Relaxed structures from a DFT study of these cases:
- solid Ga(C6H15N)Cl3 (C6H15N has SMILES CCN(CC)CC); molecular crystal, 4 formula units per primitive cell, hypothetical packing copied from the Al analogue, an ordered model of a disordered crystal
- gaseous Ga(C6H15N)Cl3 (C6H15N has SMILES CCN(CC)CC); 4 formula units per primitive cell, hypothetical packing copied from the Al analogue, an ordered model of a disordered crystal

They can include metastable forms, forms that only their symmetry keeps from distorting, and reference structures, such as a clean host or a free molecule. Many lattices were held, and may come from another functional.

The crystal (Ga(C6H15N)Cl3), relaxed in rev-vdW-DF2 with the lattice free:
{"group": "Pna2_1", "cell": {"a": 13.041, "b": 7.157, "c": 11.816}, "sites": [["C", "4a", 0.0032, 0.2857, 0.6057], ["C", "4a", 0.0058, 0.4342, 0.5138], ["C", "4a", 0.0191, 0.7988, 0.4023], ["C", "4a", 0.1048, 0.6553, 0.397], ["C", "4a", 0.1878, 0.3739, 0.4732], ["C", "4a", 0.2064, 0.946, 0.9419], ["Cl", "4a", 0.0043, 0.7697, 0.7155], ["Cl", "4a", 0.2309, 0.4877, 0.7562], ["Cl", "4a", 0.2434, 0.9111, 0.5919], ["Ga", "4a", 0.1482, 0.6719, 0.6397], ["H", "4a", 0.0161, 0.6249, 0.9308], ["H", "4a", 0.0197, 0.8774, 0.4824], ["H", "4a", 0.0306, 0.9002, 0.3334], ["H", "4a", 0.0356, 0.3374, 0.6859], ["H", "4a", 0.0445, 0.1574, 0.5826], ["H", "4a", 0.0485, 0.4539, 0.0346], ["H", "4a", 0.0574, 0.2636, 0.8913], ["H", "4a", 0.0773, 0.7523, 0.122], ["H", "4a", 0.0974, 0.5664, 0.321], ["H", "4a", 0.1555, 0.8244, 0.9326], ["H", "4a", 0.1562, 0.2872, 0.404], ["H", "4a", 0.1739, 0.037, 0.008], ["H", "4a", 0.179, 0.727, 0.3927], ["H", "4a", 0.1928, 0.2862, 0.5493], ["H", "4a", 0.2053, 0.0209, 0.8606], ["N", "4a", 0.1095, 0.5244, 0.4972]]}

A free molecule (6 C, 3 Cl, 1 Ga, 15 H and 1 N atoms), relaxed in rev-vdW-DF2:
26
pbc="F F F"
H 2.574 2.205 0.807
H 2.688 0.446 0.613
H 1.832 1.142 2.017
H -2.149 0.926 -2.581
H -0.502 0.287 -2.732
H -0.772 1.933 -2.097
H -1.338 -1.912 2.587
H -0.888 -2.466 0.964
H -2.308 -1.409 1.19
H 0.076 2.111 0.509
H 1.015 1.602 -0.92
H -1.851 -0.638 -0.781
H -1.928 0.999 -0.074
H 0.58 -0.623 1.928
H -0.829 0.471 1.952
Cl 2.184 -2.458 0.606
Cl 2.348 -0.363 -2.352
Cl -0.397 -2.699 -1.933
C 2.027 1.26 0.943
C -1.158 0.905 -2.104
C -1.284 -1.612 1.53
C 0.755 1.333 0.111
C -1.325 0.322 -0.708
C -0.373 -0.396 1.437
N -0.043 0.057 0.038
Ga 1.067 -1.425 -0.95
